Relaxed surfaces of LiBe4B6H27 (P-4)

Miller indices refer to the conventional cell with roughly a = 11.0 Å, c = 6.2 Å. A slab's termination, or an adsorbate's site, needn't be the most stable one. Unless it was free, the lattice is the bulk crystal's, which may come from another functional.

A (101) slab (24 B, 16 Be, 108 H and 4 Li atoms), relaxed in r2SCAN with the first 60 atoms held:
152
Lattice="10.5849 0 0 0 12.2648 0 0 0 27.1777" pbc="T T F"
B 3.212 11.528 11.244
H 1.502 1.443 11.455
H 1.395 4.628 11.637
H 0 12.019 11.634
H 3.535 10.45 11.661
H 0.111 9.612 11.824
H 9.103 4.946 11.879
Be 1.569 0.1 11.954
Be 9.015 12.129 12.092
H 3.179 0.058 12.196
H 7.406 0.095 12.174
H 5.217 3.814 12.154
Li 5.292 0.127 12.271
Li 0 6.259 12.271
B 5.066 2.59 12.361
H 9.649 8.044 12.386
H 7.313 8.748 12.377
B 9.287 1.93 12.451
H 10.435 2.355 12.542
H 3.925 2.405 12.684
H 1.087 8.156 12.749
B 0.022 8.708 12.677
H 8.491 2.754 12.76
Be 10.443 10.593 13.042
H 9.082 11.036 13.019
H 5.917 2.247 13.137
H 1.558 10.802 13.095
H 9.218 0.964 13.215
H 5.538 8.379 13.186
B 6.757 8.405 13.368
H 5.314 10.618 13.424
H 1.367 0.54 13.463
H 7.079 7.267 13.695
H 3.506 7.008 13.847
H 10.362 9.225 13.782
H 0.935 5.486 13.883
B 1.297 11.666 13.931
H 9.498 5.748 14.159
H 3.745 9.141 14.219
H 7.08 9.215 14.236
H 0.15 11.537 14.346
Be 5.156 9.324 14.399
H 3.272 5.134 14.492
B 5.519 11.264 14.462
H 6.66 11.637 14.459
H 4.668 12.109 14.543
B 10.563 5.415 14.605
H 5.047 6.019 14.567
B 3.828 6.166 14.679
H 2.094 11.532 14.801
H 10.474 4.228 14.976
Be 3.35 8.069 15.082
H 1.796 8.166 15.086
Be 7.235 7.825 15.226
H 8.789 7.781 15.312
H 5.368 10.485 15.428
H 7.05 3.675 15.626
H 0.223 6.125 15.596
H 5.292 8.197 15.58
H 6.84 6.547 15.737
H 7.416 6.314 7.398
H 5.55 5.638 7.761
H 4.811 7.9 7.973
B 6.711 5.739 8.16
H 7.038 4.561 8.297
H 0.696 2.356 8.382
H 3.524 3.957 8.558
H 3.62 6.045 8.815
Be 4.891 6.648 8.781
H 3.267 2.027 8.883
H 9.312 2.515 8.948
H 6.037 9.073 9.027
B 4.99 8.502 9.075
B 10.448 2.254 9.228
H 5.02 2.828 9.237
H 6.753 6.33 9.238
B 3.794 3.009 9.294
H 3.998 9.119 9.317
H 10.486 1.069 9.662
H 1.814 5.002 9.745
Be 3.48 4.978 9.795
Be 7.242 4.839 9.87
H 5.077 7.578 9.946
H 8.767 4.745 9.953
H 0.215 2.983 10.198
H 7.002 0.491 10.285
H 6.717 3.595 10.309
H 3.405 3.197 10.439
H 4.928 5.01 10.356
H 3.904 12.017 10.393
Be 5.289 3.592 10.562
H 9.187 6.567 10.609
H 8.516 11.548 10.721
H 2.054 11.44 10.789
B 1.89 5.439 10.891
B 8.674 5.529 10.921
H 1.421 6.551 10.882
Be 0.155 1.72 11.025
B 7.356 11.887 11.033
H 7.463 5.732 11.149
H 6.679 10.895 11.082
H 3.074 5.567 11.235
H 9.024 1.612 11.295
H 5.291 1.963 11.336
Li 5.16 2.105 14.983
H 3.44 2.978 15.23
H 3.505 6.526 15.813
H 9.143 9.665 15.791
H 1.941 2.02 16.047
H 8.522 2.398 16.005
Be 5.428 6.604 16.043
H 6.706 1.683 16.146
H 1.58 9.799 16.147
B 3.13 2.356 16.217
B 1.915 8.648 16.226
B 8.677 8.633 16.21
B 7.339 2.704 16.279
Be 0.135 4.822 16.398
H 7.474 8.828 16.443
H 3.756 1.354 16.457
H 9.094 4.556 16.574
H 3.113 8.646 16.55
H 1.406 4.348 16.773
H 5.33 5.235 16.826
H 1.315 7.947 17.003
H 10.549 2.522 17.103
H 10.562 0.308 17.184
H 3.222 3.116 17.18
H 9.166 8.176 17.213
Li 10.563 9.634 17.18
Be 1.591 2.992 17.255
Be 8.873 2.847 17.471
H 7.275 3.014 17.477
H 5.134 7.14 17.456
B 9.25 4.929 17.735
B 5.048 5.937 17.819
H 10.379 5.384 17.893
H 8.403 5.734 17.939
H 9.427 11.13 17.885
H 3.904 5.733 18.12
B 10.435 11.753 18.111
H 0.885 11.131 18.161
Be 10.387 1.453 18.261
H 1.713 1.485 18.356
H 8.985 1.806 18.446
H 9.179 3.988 18.528
H 5.891 5.763 18.65
H 1.582 3.481 18.758
H 10.29 0.06 19.184
B 1.422 2.336 19.187
H 0.241 2.263 19.539
H 2.12 2.167 20.135

A (100) slab (24 B, 16 Be, 108 H and 4 Li atoms), relaxed in r2SCAN with the first 102 atoms held:
152
Lattice="6.1956 0 0 0 10.5849 0 0 0 37.7351" pbc="T T F"
H 5.195 1.482 11.865
H 4.824 9.19 12.017
B 2.031 6.757 12.227
H 1.371 1.087 12.325
H 1.86 5.538 12.297
H 3.137 3.745 12.432
H 1.001 9.649 12.412
Be 3.385 5.156 12.499
H 3.189 7.08 12.488
H 2.802 10.362 12.726
B 1.588 0.022 12.838
H 4.859 5.368 12.982
H 1.349 7.313 13.024
H 1.308 0.111 14.049
H 3.197 5.314 14.109
B 4.42 5.519 14.142
H 4.847 2.094 14.202
Be 2.855 10.443 14.28
H 4.458 0.15 14.436
H 3.006 1.558 14.435
H 4.605 6.66 14.465
H 3.059 9.082 14.675
B 4.164 1.297 14.758
H 4.916 4.668 14.83
H 1.59 3.535 14.855
H 1.279 6.685 15.598
H 4.335 1.367 15.977
B 1.776 3.212 15.996
H 1.336 2.052 16.147
Be 2.811 9.015 16.086
H 2.361 0 16.222
H 2.998 3.179 16.201
Li 3.098 5.292 16.222
H 2.998 7.406 16.244
H 1.336 8.533 16.298
Be 2.811 1.569 16.359
B 1.776 7.373 16.449
H 4.335 9.218 16.468
H 1.279 3.9 16.847
H 4.916 5.917 17.615
H 1.59 7.05 17.59
B 4.164 9.287 17.687
H 3.059 1.502 17.77
H 4.605 3.925 17.98
H 3.006 9.027 18.01
H 4.458 10.435 18.009
Be 2.855 0.142 18.165
H 4.847 8.491 18.243
B 4.42 5.066 18.303
H 3.197 5.271 18.336
H 1.308 10.474 18.396
H 1.349 3.272 19.421
H 4.859 5.217 19.463
B 1.588 10.563 19.607
H 2.802 0.223 19.719
Be 3.385 5.429 19.945
H 1.001 0.935 20.033
H 3.189 3.505 19.957
H 3.137 6.84 20.012
H 1.86 5.047 20.148
H 1.371 9.498 20.12
B 2.031 3.828 20.217
H 4.824 1.395 20.428
H 5.195 9.103 20.579
H 3.393 8.789 21.292
H 4.887 3.119 21.404
H 1.738 3.506 21.365
Be 3.341 7.235 21.373
Li 0 0 21.515
B 4.607 1.908 21.493
H 3.835 5.292 21.515
B 4.607 8.677 21.537
H 4.887 7.466 21.626
H 3.393 1.796 21.738
Be 3.341 3.35 21.657
H 1.738 7.079 21.665
H 5.195 1.482 22.45
H 4.824 9.19 22.602
B 2.031 6.757 22.812
H 1.371 1.087 22.91
H 1.86 5.538 22.882
H 3.137 3.745 23.017
H 1.001 9.649 22.997
Be 3.385 5.156 23.084
H 3.189 7.08 23.073
H 2.802 10.362 23.311
B 1.588 0.022 23.423
H 4.859 5.368 23.566
H 1.349 7.313 23.609
H 1.308 0.111 24.634
H 3.197 5.314 24.694
B 4.42 5.519 24.727
H 4.847 2.094 24.787
Be 2.855 10.443 24.865
H 4.458 0.15 25.021
H 3.006 1.558 25.019
H 4.605 6.66 25.05
B 4.164 1.297 25.342
H 3.059 9.082 25.26
H 1.59 3.535 25.44
H 4.916 4.668 25.415
H 1.279 6.685 26.183
H 5.625 4.7 7.308
H 3.945 5.758 7.502
H 5.677 6.737 7.615
B 5.167 5.675 7.825
H 2.051 3.08 8.504
H 2.152 5.012 8.967
Be 3.661 5.554 8.97
H 3.751 3.775 9.15
H 5.176 5.495 9.078
B 2.532 3.877 9.243
H 3.211 6.836 9.434
H 5.171 1.596 9.825
H 5.279 9.083 10.012
H 2.136 3.693 10.399
H 3.435 8.779 10.662
Be 3.371 7.197 10.795
H 3.549 1.956 10.914
B 4.777 2.031 10.879
B 4.639 8.664 10.947
H 5.134 3.222 10.967
Be 3.579 3.605 11.038
H 3.908 5.224 11.062
H 1.758 7.067 11.066
H 4.915 7.458 11.072
Li 6 0.015 11.185
Li 2.35 5.201 26.518
H 4.315 1.372 26.564
H 1.281 1.943 26.596
B 1.704 3.104 26.573
Be 2.769 9.06 26.649
H 2.284 10.57 26.57
H 3.009 7.414 26.809
Be 2.767 1.414 26.906
H 2.9 3.127 26.874
B 1.802 7.364 27.048
H 1.312 8.507 26.959
H 4.24 9.258 27.073
H 1.108 3.724 27.421
H 1.647 6.967 28.171
H 2.914 1.34 28.327
B 4.176 9.319 28.305
H 4.845 10.337 28.508
H 3.029 9.456 28.721
H 4.693 8.375 28.807
Be 3.628 0.463 29.188
H 4.548 1.354 29.98
H 2.894 0.31 30.476
B 3.856 0.977 30.975
H 3.382 1.952 31.47
H 4.517 0.244 31.647

A (110) slab (24 B, 16 Be, 108 H and 4 Li atoms), relaxed in r2SCAN with the first 64 atoms held:
152
Lattice="6.1956 0 0 0 14.9693 0 0 0 29.0293" pbc="T T F"
Be 2.811 2.536 11.785
H 4.335 2.949 11.913
H 1.738 9.858 11.929
Be 2.855 5.216 12.045
Be 3.385 12.24 11.979
H 4.458 4.899 12.142
H 4.887 9.612 12.231
Be 3.341 9.954 12.246
H 4.859 12.731 12.17
H 1.336 2.345 12.276
H 4.605 14.694 12.305
H 1.308 5.201 12.387
B 4.164 3.861 12.726
H 1.001 7.098 12.805
H 4.824 7.702 12.76
H 3.137 11.195 12.929
B 4.42 13.659 12.884
H 2.998 1.509 13.036
H 3.197 13.49 13.005
H 1.279 0.543 13.088
H 3.006 3.905 13.139
H 2.802 6.373 13.087
B 4.607 8.818 13.15
B 1.776 1.631 13.204
B 1.588 6.12 13.181
H 3.393 8.912 13.403
H 4.847 3.69 13.681
H 4.916 13.543 13.972
H 5.195 9.194 14.128
H 1.59 2.21 14.239
H 1.371 5.73 14.297
Li 3.098 0 14.515
Li 0 7.485 14.515
H 1.371 9.24 14.732
H 1.59 12.76 14.79
H 5.195 5.775 14.901
H 4.916 1.426 15.057
H 4.847 11.279 15.348
H 3.393 6.057 15.627
B 1.588 8.85 15.848
B 1.776 13.338 15.825
B 4.607 6.151 15.88
H 2.802 8.597 15.942
H 3.006 11.065 15.891
H 1.279 14.426 15.941
H 3.197 1.479 16.024
H 2.998 13.46 15.994
B 4.42 1.311 16.146
H 3.137 3.774 16.1
H 1.001 7.871 16.224
H 4.824 7.267 16.27
B 4.164 11.109 16.304
H 1.308 9.769 16.642
H 4.605 0.276 16.724
Be 3.341 5.015 16.783
H 4.887 5.357 16.799
H 1.336 12.624 16.753
H 4.859 2.238 16.86
H 4.458 10.07 16.888
Be 2.855 9.753 16.984
Be 3.385 2.729 17.051
H 1.738 5.112 17.1
H 4.335 12.02 17.117
Be 2.811 12.433 17.244
H 4.427 9.037 7.076
H 3.922 3.922 7.382
H 4.902 13.453 7.517
H 0.586 1.797 7.73
Li 5.766 0.161 8.02
H 0.311 5.419 7.964
B 3.935 8.655 8.095
H 2.695 8.934 8.063
H 3.057 13.395 8.22
H 2.383 1.419 8.449
H 2.287 3.853 8.418
H 4.053 7.509 8.397
B 3.506 3.938 8.496
B 4.216 13.628 8.505
H 2.95 11.192 8.639
B 1.196 1.48 8.732
H 1.883 6.36 8.75
B 0.734 5.899 8.976
H 4.411 9.365 9.037
H 4.26 14.737 8.998
H 3.861 4.964 9.071
H 0.9 0.43 9.249
H 3.993 3.008 9.151
Be 3.009 9.889 9.163
H 4.656 12.853 9.362
H 0.093 6.752 9.513
H 0.972 2.359 9.57
Be 2.387 5.234 9.642
Be 3.185 12.269 9.581
Be 2.563 2.558 9.672
H 0.887 4.975 9.818
H 1.602 12.33 9.824
H 1.671 9.938 9.991
H 3.125 1.657 10.669
H 2.845 13.67 10.69
H 2.303 3.629 10.806
H 2.968 5.878 10.788
H 3.779 11.453 10.75
B 1.8 13.045 10.808
H 1.494 8.16 10.883
H 3.247 9.001 10.856
B 2.033 9.212 10.917
H 0.92 13.84 10.894
H 1.779 12.333 11.808
H 1.958 2.621 17.645
H 2.299 11.113 18.033
H 1.64 0.701 18.112
H 3.873 3.964 18.069
B 1.993 5.694 18.143
H 3.09 6.231 18.078
H 1.172 6.544 18.323
H 3.044 9.087 18.298
H 3.052 13.336 18.324
B 2.137 1.713 18.47
H 3.339 1.514 18.671
H 1.904 4.873 19.056
Be 2.591 10.183 19.202
Be 3.443 4.643 19.358
H 1.062 10.038 19.409
H 1.603 2.156 19.482
H 4.808 5.326 19.474
H 4.065 10.617 19.594
H 1.075 12.877 19.557
Be 2.609 12.948 19.63
Li 2.546 7.482 19.67
H 4.439 7.224 19.808
H 0.818 8.174 19.993
H 4.163 12.525 20.041
H 0.467 14.665 20.149
Be 3.088 2.24 20.161
H 3.172 3.647 20.309
B 4.399 6.133 20.341
B 1.247 9.245 20.356
B 3.704 11.46 20.43
H 4.446 1.663 20.491
H 2.473 11.519 20.49
B 1.125 13.731 20.488
H 2.338 14.116 20.509
H 2.463 9.172 20.591
H 3.243 5.838 20.661
H 5.1 6.007 21.296
H 0.726 9.706 21.323
H 2.681 1.65 21.469
H 4.067 11.174 21.522
H 0.876 13.201 21.53
B 3.922 1.4 21.617
H 4.036 0.231 21.813
H 4.366 2.168 22.417

A (001) slab (24 B, 16 Be, 108 H and 4 Li atoms), relaxed in r2SCAN with the first 54 atoms held:
152
Lattice="10.5849 0 0 0 10.5849 0 0 0 25.4503" pbc="T T F"
B 3.212 5.066 10.449
B 7.373 5.519 10.449
H 7.079 0.15 10.487
H 3.506 10.435 10.487
B 0.022 1.908 10.637
H 3.535 3.925 10.634
H 7.05 6.66 10.634
B 10.563 8.677 10.637
H 1.087 1.395 10.854
H 7.313 2.094 10.876
H 0.111 3.119 10.916
H 6.685 4.668 10.945
H 2.052 5.217 10.888
H 8.533 5.368 10.888
H 3.9 5.917 10.945
H 10.474 7.466 10.916
H 3.272 8.491 10.876
H 9.498 9.19 10.854
H 9.649 1.482 11.224
H 0.935 9.103 11.224
Li 0 0 12.225
H 1.482 0.935 13.226
H 9.103 9.649 13.226
H 7.466 0.111 13.533
H 4.668 3.9 13.504
H 5.917 6.685 13.504
H 3.119 10.474 13.533
H 9.19 1.087 13.596
H 5.368 2.052 13.561
H 2.094 3.272 13.573
H 8.491 7.313 13.573
H 5.217 8.533 13.561
H 1.395 9.498 13.596
B 8.677 0.022 13.813
H 6.66 3.535 13.815
H 3.925 7.05 13.815
B 1.908 10.563 13.813
B 5.519 3.212 14
H 0.15 3.506 13.963
H 10.435 7.079 13.963
B 5.066 7.373 14
H 1.367 5.047 14.085
H 9.218 5.538 14.085
B 1.297 3.828 14.256
B 9.287 6.757 14.256
H 5.292 0 14.585
H 1.796 0.223 15.027
Be 5.156 1.569 15.035
Be 5.429 9.015 15.035
H 8.789 10.362 15.027
Be 3.35 0.142 15.079
Be 7.235 10.443 15.079
H 7.08 1.558 15.231
H 3.505 9.027 15.231
H 1.461 0.699 6.863
H 9.124 9.886 6.863
H 7.38 0.115 7.336
H 5.415 2.012 7.347
H 4.576 3.799 7.251
H 6.009 6.786 7.251
H 5.17 8.573 7.347
H 3.205 10.469 7.336
H 8.999 1.275 7.415
H 2.103 3.24 7.405
H 8.482 7.345 7.405
H 1.586 9.31 7.415
B 8.625 0.143 7.542
B 1.96 10.441 7.542
H 6.576 3.605 7.609
H 4.009 6.98 7.609
B 5.464 3.174 7.776
H 0.161 3.477 7.762
H 10.424 7.108 7.762
B 5.121 7.41 7.776
H 1.367 5.027 7.888
H 9.217 5.558 7.888
B 1.303 3.808 8.07
B 9.282 6.777 8.07
H 5.292 0 8.41
Li 5.292 5.292 8.549
Be 3.322 0.14 8.835
H 1.808 0.194 8.751
Be 5.149 1.537 8.84
Be 5.436 9.048 8.84
Be 7.263 10.445 8.835
H 8.777 10.391 8.751
H 7.06 1.569 9.047
H 5.241 3.171 8.991
H 5.344 7.413 8.991
H 3.524 9.016 9.047
H 3.738 1.489 9.092
H 6.847 9.096 9.092
H 1.55 3.501 9.235
H 9.079 3.749 9.159
H 3.181 5.276 9.23
H 7.404 5.309 9.23
H 1.505 6.835 9.159
H 9.035 7.084 9.235
Be 10.435 3.33 9.334
Be 0.15 7.255 9.334
H 10.359 1.774 9.429
Be 9.027 5.164 9.408
Be 1.557 5.421 9.408
H 0.225 8.811 9.429
H 0 5.292 9.871
B 6.748 1.295 10.202
B 3.837 9.29 10.202
H 5.528 1.369 10.379
H 5.056 9.216 10.379
Li 5.292 5.292 14.708
H 5.311 3.197 15.224
H 5.274 7.388 15.224
H 3.747 1.5 15.304
H 6.837 9.085 15.304
H 1.567 3.509 15.415
H 9.05 3.787 15.356
H 1.535 6.798 15.356
H 9.018 7.075 15.415
H 3.242 5.264 15.524
H 7.343 5.321 15.524
Be 10.432 3.504 15.564
Be 8.932 5.197 15.591
Be 1.653 5.388 15.591
Be 0.153 7.081 15.564
H 10.336 1.907 15.739
H 0.249 8.678 15.739
H 0 5.292 16.003
B 6.758 1.305 16.39
B 3.827 9.28 16.39
H 5.542 1.378 16.566
H 5.043 9.207 16.566
H 7.075 0.158 16.688
H 3.51 10.427 16.688
B 3.193 5.036 16.751
B 7.392 5.549 16.751
B 0.011 2.102 16.931
H 3.516 3.897 16.941
H 7.069 6.688 16.941
B 10.574 8.482 16.931
H 7.319 2.106 17.064
H 1.984 5.147 17.078
H 8.601 5.438 17.078
H 3.266 8.479 17.064
H 1.085 1.588 17.161
H 0.101 3.303 17.173
H 10.484 7.282 17.173
H 9.5 8.997 17.161
H 6.789 4.687 17.319
H 3.796 5.898 17.319
Li 0 0 17.522
H 9.661 1.677 17.571
H 0.924 8.908 17.571
